Relaxed crystal structures

Ca3BN3 (P63/m), relaxed in r2SCAN:
{"group": "P6_3/m", "cell": {"a": 6.781, "c": 4.948}, "sites": [["Ca", "6h", 0.3658, 0.2889, 0.25], ["B", "2c", "1/3", "2/3", 0.25], ["N", "6h", 0.3085, 0.8784, 0.25]]}

Sr3BN3 (P63/m), relaxed in r2SCAN:
{"group": "P6_3/m", "cell": {"a": 7.261, "c": 5.259}, "sites": [["Sr", "6h", 0.3703, 0.2943, 0.25], ["B", "2c", "1/3", "2/3", 0.25], ["N", "6h", 0.3091, 0.8646, 0.25]]}
